Relaxed structures: C2/c Y2SiO5(10-1) on Pnma YF3(010)

1 cell of Y2SiO5(10-1) on 3 of YF3(010), with [010] along [100]; the film is strained by +4.2% and −5.0% in the plane and +0.0% along its normal. The learned potential PET-MAD placed the film on the substrate, for up to three pairs of terminations. DFT then relaxed up to 6 Å on each side of the interface, with the rest of the substrate held and the rest of the film rigid, and the same atoms of each slab alone.

The interface (108 F, 80 O, 16 Si and 68 Y atoms), relaxed in r2SCAN+rVV10:
272
Lattice="0 6.3697 0 -13.0189 0 0 0 0 56" pbc="T T F"
F -9.278 1.006 7.536
F -4.939 1.006 7.536
F -0.599 1.006 7.536
F -10.25 4.191 7.536
F -5.91 4.191 7.536
F -1.571 4.191 7.536
F -11.294 0.131 8.76
F -6.954 0.131 8.76
F -2.614 0.131 8.76
Y -10.507 2.375 8.805
Y -6.168 2.375 8.805
Y -1.828 2.375 8.805
F -12.57 3.318 8.761
F -8.231 3.318 8.761
F -3.891 3.318 8.761
Y -9.02 5.559 8.803
Y -4.68 5.559 8.803
Y -0.341 5.559 8.803
F -9.229 1.052 10.12
F -4.889 1.052 10.12
F -0.55 1.052 10.12
F -10.299 4.237 10.122
F -5.959 4.237 10.122
F -1.619 4.237 10.122
F -11.368 2.14 10.955
F -7.028 2.14 10.955
F -2.689 2.14 10.955
F -12.499 5.327 10.955
F -8.159 5.327 10.955
F -3.819 5.327 10.955
Y -12.746 0.836 12.247
Y -8.407 0.836 12.247
Y -4.067 0.836 12.247
Y -11.126 4.021 12.247
Y -6.786 4.021 12.247
Y -2.446 4.021 12.247
F -9.048 3.051 12.256
F -4.709 3.051 12.256
F -0.369 3.051 12.256
F -10.478 6.234 12.257
F -6.138 6.234 12.257
F -1.799 6.234 12.257
F -11.36 2.127 13.536
F -7.02 2.127 13.536
F -2.68 2.127 13.536
F -12.508 5.311 13.536
F -8.169 5.311 13.536
F -3.829 5.311 13.536
F -9.19 1.058 14.398
F -4.85 1.058 14.398
F -0.511 1.058 14.398
F -10.338 4.243 14.398
F -5.999 4.243 14.398
F -1.659 4.243 14.398
F -11.218 0.134 15.676
F -6.879 0.134 15.676
F -2.539 0.134 15.676
Y -10.578 2.351 15.676
Y -6.238 2.351 15.676
Y -1.898 2.351 15.676
F -12.65 3.319 15.676
F -8.31 3.319 15.676
F -3.97 3.319 15.676
Y -8.951 5.535 15.676
Y -4.611 5.535 15.676
Y -0.272 5.535 15.676
F -9.19 1.058 16.953
F -4.85 1.058 16.953
F -0.511 1.058 16.953
F -10.338 4.243 16.953
F -5.999 4.243 16.953
F -1.659 4.243 16.953
F -11.36 2.127 17.816
F -7.02 2.127 17.816
F -2.68 2.127 17.816
F -12.508 5.311 17.816
F -8.169 5.311 17.816
F -3.829 5.311 17.816
Y -12.747 0.834 19.093
Y -8.408 0.834 19.093
Y -4.068 0.834 19.093
F -9.049 3.051 19.093
F -4.709 3.051 19.093
F -0.369 3.051 19.093
Y -11.121 4.019 19.093
Y -6.781 4.019 19.093
Y -2.441 4.019 19.093
F -10.48 6.236 19.093
F -6.14 6.236 19.093
F -1.801 6.236 19.093
F -11.36 2.127 20.371
F -7.02 2.127 20.371
F -2.68 2.127 20.371
F -12.508 5.311 20.371
F -8.169 5.311 20.371
F -3.829 5.311 20.371
F -9.19 1.058 21.233
F -4.85 1.058 21.233
F -0.511 1.058 21.233
F -10.338 4.243 21.233
F -5.999 4.243 21.233
F -1.659 4.243 21.233
Y -10.582 2.34 22.449
F -11.201 0.1 22.489
F -6.877 0.165 22.497
F -2.595 0.151 22.482
Y -1.892 2.341 22.514
F -12.672 3.312 22.499
F -8.271 3.339 22.544
F -3.983 3.322 22.538
Y -4.633 5.544 22.531
Y -0.287 5.536 22.488
Y -8.94 5.556 22.543
Y -6.239 2.362 22.556
F -0.591 0.975 23.779
F -9.211 1.137 23.788
F -10.322 4.195 23.768
F -6.024 4.223 23.835
F -1.686 4.247 23.796
F -4.912 1.074 23.867
F -11.47 1.991 24.457
F -12.518 5.226 24.57
F -2.678 2.156 24.67
F -3.824 5.382 24.676
F -8.1 5.532 24.66
F -7.038 2.095 25.087
Y -11.245 3.774 25.765
F -0.396 2.794 25.913
F -4.642 3.118 25.939
F -9.039 3.345 25.936
Y -2.463 4.05 25.919
Y -12.717 0.656 26.007
Y -3.977 0.942 25.994
Y -6.876 4.179 26.044
F -1.805 6.28 25.962
Y -8.773 0.957 26.071
F -10.595 5.878 26.113
F -5.863 6.272 26.394
F -10.82 1.83 26.755
F -12.763 4.86 27.016
F -3.681 5.372 27.246
F -8.165 5.62 27.181
F -2.659 2.345 27.412
F -8.377 1.844 28.005
O -6.261 4.032 28.105
O -12.812 0.704 28.18
O -5.215 1.679 28.684
O -11.783 3.054 28.911
Y -5.263 5.892 28.925
Y -11.814 5.195 29.081
Si -5.846 3.036 29.335
Si -12.384 1.66 29.44
O -9.81 4.769 29.635
O -3.306 6.335 29.697
Y -2.918 2.07 29.928
Y -9.405 2.621 29.893
O -4.525 3.78 30.022
O -11.064 0.902 30.102
O -0.65 1.708 30.416
O -7.08 2.967 30.377
O -5.882 6.046 31.047
O -12.378 5.052 31.158
O -8.392 0.9 31.377
O -1.881 3.842 31.362
Y -3.572 5.418 31.606
Y -10.013 5.655 31.608
Si -7.072 0.157 32.023
O -3.212 1.39 31.966
O -9.69 3.357 31.955
Si -0.592 4.572 32.075
Y -1.04 1.657 32.688
Y -7.532 3.068 32.65
O -7.825 5.284 32.781
O -1.357 5.816 32.802
O -6.502 1.138 33.19
O -0.038 3.592 33.25
O -11.836 1.109 33.311
O -5.305 3.632 33.286
Y -4.345 1.664 33.848
Y -10.847 3.068 33.844
O -10.597 5.251 33.816
O -4.105 5.855 33.819
Si -11.322 0.156 34.531
Si -4.812 4.568 34.528
O -2.187 1.424 34.604
O -8.695 3.307 34.606
Y -8.317 5.529 35.05
Y -1.804 5.571 35.05
O -9.974 0.814 35.215
O -3.463 3.931 35.221
O -6.035 4.881 35.524
O -12.541 6.192 35.527
O -4.752 1.721 36.102
O -11.256 3.03 36.105
O -7.318 0.727 36.416
O -0.81 3.978 36.407
Y -2.471 2.344 36.581
Y -8.977 2.381 36.581
O -2.083 0.121 37.026
O -8.595 4.601 37.024
Si -5.969 1.385 37.099
Si -12.478 3.345 37.102
Y -6.393 4.832 37.767
Y -12.906 6.264 37.771
O -0.154 2.076 37.861
O -6.651 2.653 37.859
O -5.437 0.414 38.298
O -11.938 4.32 38.297
O -10.69 0.412 38.394
O -4.173 4.31 38.395
O -2.96 2.072 38.842
O -9.458 2.653 38.841
Y -9.725 4.836 38.926
Y -3.221 6.262 38.93
Si -10.155 1.383 39.594
Si -3.646 3.341 39.598
O -1.019 0.122 39.672
O -7.53 4.609 39.67
Y -0.641 2.344 40.117
Y -7.146 2.386 40.117
O -8.805 0.746 40.288
O -2.298 3.999 40.281
O -11.378 1.697 40.591
O -4.865 3.007 40.594
O -10.094 4.906 41.168
O -3.579 6.215 41.171
O -6.153 0.793 41.473
O -12.661 3.912 41.483
Y -7.814 5.529 41.648
Y -1.301 5.566 41.647
O -0.919 1.417 42.091
O -7.426 3.306 42.093
Si -4.802 0.16 42.168
Si -11.312 4.57 42.166
Y -11.736 1.647 42.833
Y -5.23 3.079 42.838
O -5.496 5.261 42.927
O -11.993 5.838 42.925
O -9.548 1.129 43.444
O -4.273 1.127 43.371
O -10.775 3.601 43.363
O -3.036 3.598 43.436
O -8.281 5.272 43.919
O -1.768 5.823 43.918
Y -2.073 1.652 44.044
Y -8.584 3.074 44.047
Si -9.022 0.162 44.645
Si -2.51 4.561 44.641
O -12.892 1.399 44.727
O -6.386 3.325 44.73
Y -12.565 5.45 45.14
Y -6.059 5.645 45.142
O -7.718 0.884 45.338
O -1.206 3.836 45.331
O -3.738 4.945 45.601
O -10.248 6.141 45.606
O -2.428 1.698 46.328
O -8.939 3.028 46.331
O -5.055 0.84 46.488
O -11.564 3.885 46.489
Y -0.109 2.153 46.69
Y -6.619 2.572 46.693
O -12.789 0.033 47.086
O -6.28 4.692 47.088
Si -3.717 1.431 47.308
Si -10.226 3.295 47.311
Y -4.28 4.935 47.715
Y -10.791 6.16 47.718
O -10.885 1.925 47.91
O -4.375 2.8 47.908
O -3.34 0.343 48.432
O -9.85 4.383 48.436

The strained slab of C2/c Y2SiO5(10-1) alone (80 O, 16 Si and 32 Y atoms), relaxed in r2SCAN+rVV10:
128
Lattice="0 6.3697 0 -13.0189 0 0 0 0 33.6" pbc="T T F"
O -12.768 0.365 6.714
O -6.263 4.377 6.717
O -5.25 1.916 7.252
O -11.756 2.826 7.255
Y -11.817 4.964 7.429
Y -5.313 6.148 7.43
Si -12.405 1.45 7.848
Si -5.897 3.291 7.848
O -3.321 0.03 8.085
O -9.826 4.71 8.087
Y -2.995 2.147 8.472
Y -9.504 2.592 8.474
O -11.061 0.854 8.656
O -4.552 3.885 8.656
O -0.675 1.702 8.825
O -7.184 3.036 8.828
O -12.384 4.961 9.543
O -5.874 6.151 9.546
O -8.41 0.903 9.83
O -1.901 3.836 9.83
Y -3.567 5.447 10.032
Y -10.075 5.66 10.033
O -3.228 1.39 10.431
O -9.738 3.348 10.433
Si -7.1 0.177 10.512
Si -0.59 4.564 10.509
Y -1.029 1.657 11.113
Y -7.537 3.084 11.116
O -7.841 5.284 11.236
O -1.333 5.825 11.235
O -6.559 1.145 11.704
O -0.046 3.594 11.7
O -11.85 1.118 11.77
O -5.331 3.618 11.761
Y -4.365 1.661 12.317
Y -10.875 3.076 12.321
O -10.615 5.259 12.26
O -4.115 5.852 12.255
Si -11.332 0.162 12.984
Si -4.823 4.574 12.981
O -2.198 1.429 13.057
O -8.706 3.312 13.059
Y -8.327 5.535 13.503
Y -1.814 5.577 13.503
O -9.985 0.82 13.668
O -3.473 3.936 13.675
O -6.046 4.887 13.978
O -12.552 6.197 13.98
O -4.762 1.727 14.555
O -11.266 3.036 14.558
O -7.328 0.733 14.87
O -0.82 3.984 14.86
Y -2.482 2.35 15.035
Y -8.988 2.386 15.034
O -2.093 0.127 15.479
O -8.605 4.607 15.478
Si -5.979 1.39 15.553
Si -12.489 3.35 15.555
Y -6.403 4.838 16.22
Y -12.917 6.269 16.225
O -0.164 2.082 16.314
O -6.661 2.658 16.312
O -11.949 4.326 16.75
O -10.701 0.417 16.848
O -5.447 0.42 16.752
O -4.183 4.316 16.849
O -2.97 2.078 17.296
O -9.469 2.659 17.294
Y -9.736 4.841 17.379
Y -3.231 6.268 17.383
Si -10.165 1.389 18.047
O -1.03 0.127 18.126
Si -3.656 3.347 18.051
O -7.54 4.614 18.124
Y -0.651 2.35 18.57
Y -7.157 2.392 18.57
O -8.815 0.752 18.741
O -2.308 4.005 18.734
O -11.388 1.702 19.044
O -4.876 3.013 19.047
O -10.105 4.911 19.621
O -3.59 6.221 19.625
O -6.163 0.799 19.927
O -12.671 3.918 19.936
Y -7.824 5.535 20.101
Y -1.311 5.571 20.1
O -0.929 1.422 20.544
O -7.436 3.312 20.546
Si -4.812 0.165 20.622
Si -11.322 4.575 20.619
Y -11.746 1.653 21.287
Y -5.241 3.085 21.291
O -5.507 5.267 21.381
O -12.004 5.843 21.379
O -4.284 1.132 21.824
O -10.785 3.607 21.816
O -9.559 1.135 21.898
O -3.046 3.604 21.889
O -8.291 5.278 22.372
O -1.778 5.828 22.372
Y -2.083 1.658 22.497
Y -8.594 3.079 22.5
Si -9.032 0.168 23.099
Si -2.52 4.567 23.095
O -12.903 1.404 23.18
O -6.397 3.33 23.183
Y -12.575 5.456 23.594
Y -6.069 5.65 23.595
O -7.728 0.89 23.791
O -1.216 3.842 23.784
O -3.749 4.951 24.054
O -10.258 6.147 24.059
O -2.439 1.703 24.782
O -8.949 3.034 24.784
O -5.065 0.846 24.942
O -11.574 3.89 24.942
Y -0.12 2.159 25.144
Y -6.629 2.577 25.146
O -12.799 0.038 25.539
O -6.291 4.698 25.542
Si -3.727 1.436 25.761
Si -10.237 3.3 25.765
Y -4.29 4.941 26.169
Y -10.801 6.166 26.171
O -10.896 1.931 26.364
O -4.385 2.806 26.362
O -3.35 0.348 26.885
O -9.86 4.389 26.889

The interface (108 F, 80 O, 16 Si and 68 Y atoms), relaxed in r2SCAN+rVV10:
272
Lattice="0 6.3697 0 -13.0189 0 0 0 0 53.76" pbc="T T F"
F -9.278 1.006 6.919
F -4.939 1.006 6.919
F -0.599 1.006 6.919
F -10.25 4.191 6.919
F -5.91 4.191 6.919
F -1.571 4.191 6.919
F -11.294 0.131 8.143
F -6.954 0.131 8.143
F -2.614 0.131 8.143
F -12.57 3.318 8.143
F -8.231 3.318 8.143
F -3.891 3.318 8.143
Y -10.507 2.375 8.188
Y -6.168 2.375 8.188
Y -1.828 2.375 8.188
Y -9.02 5.559 8.186
Y -4.68 5.559 8.186
Y -0.341 5.559 8.186
F -9.229 1.052 9.503
F -4.889 1.052 9.503
F -0.55 1.052 9.503
F -10.299 4.237 9.505
F -5.959 4.237 9.505
F -1.619 4.237 9.505
F -11.368 2.14 10.338
F -7.028 2.14 10.338
F -2.689 2.14 10.338
F -12.499 5.327 10.338
F -8.159 5.327 10.338
F -3.819 5.327 10.338
Y -12.746 0.836 11.63
Y -8.407 0.836 11.63
Y -4.067 0.836 11.63
F -9.048 3.051 11.639
F -4.709 3.051 11.639
F -0.369 3.051 11.639
Y -11.126 4.021 11.63
Y -6.786 4.021 11.63
Y -2.446 4.021 11.63
F -10.478 6.234 11.64
F -6.138 6.234 11.64
F -1.799 6.234 11.64
F -11.36 2.127 12.918
F -7.02 2.127 12.918
F -2.68 2.127 12.918
F -12.508 5.311 12.918
F -8.169 5.311 12.918
F -3.829 5.311 12.918
F -9.19 1.058 13.781
F -4.85 1.058 13.781
F -0.511 1.058 13.781
F -10.338 4.243 13.781
F -5.999 4.243 13.781
F -1.659 4.243 13.781
F -11.218 0.134 15.058
F -6.879 0.134 15.058
F -2.539 0.134 15.058
Y -10.578 2.351 15.058
Y -6.238 2.351 15.058
Y -1.898 2.351 15.058
F -12.65 3.319 15.058
F -8.31 3.319 15.058
F -3.97 3.319 15.058
Y -8.951 5.535 15.058
Y -4.611 5.535 15.058
Y -0.272 5.535 15.058
F -9.19 1.058 16.336
F -4.85 1.058 16.336
F -0.511 1.058 16.336
F -10.338 4.243 16.336
F -5.999 4.243 16.336
F -1.659 4.243 16.336
F -11.36 2.127 17.198
F -7.02 2.127 17.198
F -2.68 2.127 17.198
F -12.508 5.311 17.198
F -8.169 5.311 17.198
F -3.829 5.311 17.198
Y -12.747 0.834 18.476
Y -8.408 0.834 18.476
Y -4.068 0.834 18.476
F -9.049 3.051 18.476
F -4.709 3.051 18.476
F -0.369 3.051 18.476
Y -11.121 4.019 18.476
Y -6.781 4.019 18.476
Y -2.441 4.019 18.476
F -10.48 6.236 18.476
F -6.14 6.236 18.476
F -1.801 6.236 18.476
F -11.36 2.127 19.753
F -7.02 2.127 19.753
F -2.68 2.127 19.753
F -12.508 5.311 19.753
F -8.169 5.311 19.753
F -3.829 5.311 19.753
F -9.19 1.058 20.616
F -4.85 1.058 20.616
F -0.511 1.058 20.616
F -10.338 4.243 20.616
F -5.999 4.243 20.616
F -1.659 4.243 20.616
F -11.219 0.128 21.808
F -8.314 3.312 21.824
F -2.552 0.135 21.868
F -6.909 0.164 21.899
Y -10.6 2.33 21.872
Y -1.889 2.336 21.915
Y -6.248 2.381 21.882
F -12.658 3.294 21.855
F -3.928 3.364 21.936
Y -8.932 5.521 21.891
Y -4.624 5.55 21.925
Y -0.259 5.536 21.866
F -6.083 4.294 23.129
F -9.329 1.018 23.234
F -4.864 1.104 23.155
F -10.227 4.153 23.165
F -0.603 0.943 23.25
F -1.497 4.21 23.275
F -7.141 2.149 23.924
F -12.241 5.332 23.873
F -11.533 2.123 24
F -2.678 2.169 24.086
F -8.191 5.374 24.12
F -3.711 5.41 24.067
F -4.736 3.336 25.05
F -5.941 6.036 25.189
Y -8.46 0.902 25.317
Y -4.151 0.97 25.3
F -8.946 3.145 25.291
Y -11.042 3.904 25.267
Y -12.804 0.449 25.449
Y -2.362 4.027 25.361
Y -6.775 4.068 25.403
F -1.988 6.314 25.506
F -10.48 6.117 25.615
F -0.871 2.317 26.014
F -0.048 4.605 25.976
F -6.426 1.837 26.124
F -11.471 1.976 26.392
F -7.952 5.647 26.712
F -3.418 2.55 26.771
O -4.368 0.08 27.427
O -8.674 1.955 27.529
O -10.664 3.994 27.505
F -2.239 4.614 27.452
O -12.436 0.083 27.955
O -6.083 3.752 28.091
Y -12.946 2.245 28.196
O -1.831 1.13 28.29
Y -6.469 1.559 28.261
Si -9.716 2.922 28.34
Si -3.338 0.69 28.564
Y -3.976 4.075 28.77
Y -10.373 5.921 28.804
O -10.738 1.901 29.123
O -4.286 1.881 29.189
O -9.084 3.941 29.42
O -7.913 0.069 29.523
O -1.102 3.713 29.652
O -3.159 5.944 29.739
Y -0.793 5.899 29.795
Y -7.056 4.395 30.141
O -0.182 1.522 30.387
O -6.876 2.218 30.373
O -11.421 5.841 30.685
O -4.921 4.041 30.823
Si -7.565 0.859 30.924
Si -0.934 2.835 31.024
Y -11.108 1.754 31.395
Y -4.565 1.823 31.416
O -6.221 0.127 31.507
O -8.86 1.006 31.828
O -2.325 2.557 31.772
O -12.693 3.323 31.908
O -1.055 5.663 32.307
O -7.5 4.354 32.399
O -10.047 3.337 32.7
O -3.596 0.3 32.805
Y -11.736 5.005 32.87
Y -5.229 4.968 32.871
O -11.353 0.856 33.314
O -4.841 2.745 33.315
Si -8.727 4.009 33.389
Si -2.218 5.969 33.391
Y -9.151 1.087 34.056
Y -2.646 2.518 34.061
O -9.409 5.277 34.148
O -2.912 4.7 34.15
O -1.678 0.575 34.586
O -8.195 3.038 34.588
O -6.931 0.564 34.685
O -0.43 3.036 34.684
O -5.718 4.696 35.131
O -12.216 5.277 35.13
Y -12.484 1.09 35.215
Y -5.979 2.516 35.219
Si -12.913 4.007 35.883
Si -6.404 5.965 35.887
O -10.288 0.863 35.96
O -3.777 2.746 35.962
Y -9.905 5.01 36.406
Y -3.399 4.968 36.406
O -5.056 0.253 36.57
O -11.563 3.37 36.577
O -1.117 4.321 36.88
O -7.624 5.631 36.883
O -12.853 1.16 37.457
O -6.338 2.469 37.46
O -2.4 0.166 37.772
O -8.911 3.417 37.762
Y -10.572 1.783 37.937
Y -4.059 1.82 37.936
O -3.677 4.041 38.38
O -10.184 5.93 38.382
Si -1.051 0.824 38.455
Si -7.56 2.784 38.458
Y -1.475 4.271 39.123
Y -7.989 5.703 39.127
O -8.255 1.516 39.217
O -1.733 2.092 39.215
O -7.021 3.759 39.652
O -0.519 6.223 39.654
O -12.274 3.749 39.751
O -5.772 6.221 39.75
O -11.061 1.511 40.198
O -4.54 2.092 40.196
Y -4.807 4.275 40.281
Y -11.322 5.701 40.285
Si -5.237 0.822 40.95
Si -11.747 2.78 40.953
O -2.612 4.048 41.026
O -9.12 5.931 41.028
Y -8.742 1.784 41.472
Y -2.228 1.825 41.472
O -3.887 0.185 41.644
O -10.399 3.438 41.637
O -6.466 1.141 41.94
O -12.974 2.468 41.947
O -5.204 4.323 42.514
O -11.713 5.662 42.516
O -1.266 0.301 42.851
O -7.775 3.307 42.851
Y -9.454 5.027 43.017
Y -2.944 4.956 43.015
O -9.105 0.922 43.468
O -2.591 2.691 43.468
Si -6.422 3.981 43.501
Si -12.931 6.004 43.505
Y -6.859 1.104 44.208
Y -0.351 2.512 44.214
O -0.681 4.721 44.181
O -7.193 5.266 44.174
O -12.413 0.571 44.74
O -5.905 3.048 44.739
O -4.753 0.502 44.789
O -11.26 3.114 44.788
O -3.453 4.615 45.247
O -9.961 5.369 45.251
Y -10.061 1.245 45.383
Y -3.554 2.37 45.381
Si -10.803 4.154 45.989
Si -4.294 5.832 45.987
O -8.016 0.696 46.085
O -1.511 2.917 46.089
Y -7.701 4.991 46.311
Y -1.196 4.99 46.316
O -3.033 0.265 46.675
O -9.545 3.346 46.677
O -12.078 4.716 46.793
O -5.568 5.269 46.792

The strained slab of C2/c Y2SiO5(10-1) alone (80 O, 16 Si and 32 Y atoms), relaxed in r2SCAN+rVV10:
128
Lattice="0 6.3697 0 -13.0189 0 0 0 0 33.6" pbc="T T F"
O -1.864 1.492 7.186
O -8.373 2.1 7.186
O -4.413 0.165 7.311
O -10.924 3.425 7.309
Y -12.745 1.78 7.641
Y -6.235 1.812 7.64
O -5.921 3.881 7.891
O -12.431 6.081 7.892
Si -3.147 0.959 7.998
Si -9.657 2.633 7.997
Y -3.883 4.426 8.602
Y -10.393 5.536 8.601
O -10.487 1.407 8.729
O -3.978 2.185 8.728
O -9.206 3.667 9.203
O -1.538 3.748 9.228
O -8.048 6.214 9.227
O -2.696 6.296 9.205
O -0.239 1.524 9.784
O -6.748 2.068 9.783
Y -7.083 4.275 9.758
Y -0.574 5.687 9.761
Si -7.522 0.784 10.456
Si -1.013 2.809 10.457
O -4.846 4.097 10.507
O -11.355 5.865 10.506
Y -11 1.759 10.958
Y -4.489 1.832 10.959
O -6.17 0.109 11.105
O -12.678 3.483 11.105
O -8.739 1.127 11.446
O -2.23 2.466 11.448
O -7.492 4.319 12.018
O -0.984 5.639 12.022
O -3.557 0.263 12.36
O -10.067 3.331 12.358
Y -11.726 4.998 12.499
Y -5.22 4.962 12.5
O -11.343 0.849 12.943
O -4.831 2.739 12.944
Si -8.717 4.002 13.018
Si -2.208 5.962 13.02
Y -9.141 1.08 13.685
Y -2.636 2.511 13.69
O -2.902 4.694 13.779
O -9.399 5.27 13.777
O -1.668 0.568 14.215
O -8.185 3.031 14.217
O -6.921 0.558 14.314
O -0.42 3.029 14.313
Y -12.474 1.083 14.844
Y -5.969 2.51 14.848
O -5.708 4.689 14.76
O -12.207 5.271 14.759
Si -12.903 4 15.512
Si -6.394 5.958 15.516
O -10.278 0.856 15.589
O -3.768 2.739 15.591
Y -9.895 5.003 16.035
Y -3.389 4.962 16.035
O -5.046 0.247 16.199
O -11.553 3.363 16.206
O -1.107 4.314 16.509
O -7.614 5.624 16.512
O -12.843 1.153 17.086
O -6.328 2.462 17.089
O -2.39 0.16 17.401
O -8.901 3.411 17.391
Y -10.562 1.777 17.566
Y -4.049 1.813 17.565
O -3.667 4.034 18.009
O -10.174 5.924 18.011
Si -1.041 0.817 18.084
Si -7.55 2.777 18.087
O -8.245 1.509 18.846
O -1.723 2.085 18.844
Y -1.465 4.264 18.752
Y -7.979 5.696 18.756
O -7.011 3.753 19.281
O -0.509 6.216 19.283
O -12.264 3.742 19.38
O -5.763 6.214 19.379
O -11.051 1.504 19.827
O -4.53 2.086 19.825
Y -4.797 4.268 19.91
Y -11.312 5.694 19.915
Si -5.227 0.815 20.579
Si -11.737 2.773 20.582
O -2.602 4.041 20.655
O -9.11 5.924 20.657
Y -8.732 1.777 21.101
Y -2.218 1.818 21.101
O -3.877 0.178 21.273
O -10.389 3.431 21.266
O -6.457 1.135 21.569
O -12.964 2.461 21.576
O -5.194 4.316 22.143
O -11.703 5.655 22.145
O -1.256 0.294 22.48
O -7.765 3.3 22.48
Y -2.934 4.949 22.644
Y -9.444 5.02 22.646
O -9.095 0.915 23.097
O -2.582 2.684 23.097
Si -6.412 3.974 23.13
Si -12.921 5.997 23.134
Y -6.849 1.097 23.837
Y -0.341 2.505 23.843
O -0.671 4.714 23.81
O -7.183 5.259 23.803
O -4.743 0.495 24.418
O -12.403 0.564 24.369
O -5.896 3.042 24.368
O -11.25 3.107 24.417
O -3.443 4.609 24.876
O -9.951 5.362 24.88
Y -10.051 1.238 25.012
Y -3.544 2.363 25.01
Si -10.793 4.147 25.618
Si -4.284 5.825 25.616
O -8.006 0.69 25.714
O -1.501 2.91 25.718
Y -7.691 4.985 25.94
Y -1.186 4.984 25.945
O -3.023 0.259 26.304
O -9.535 3.339 26.306
O -12.068 4.709 26.422
O -5.558 5.263 26.421
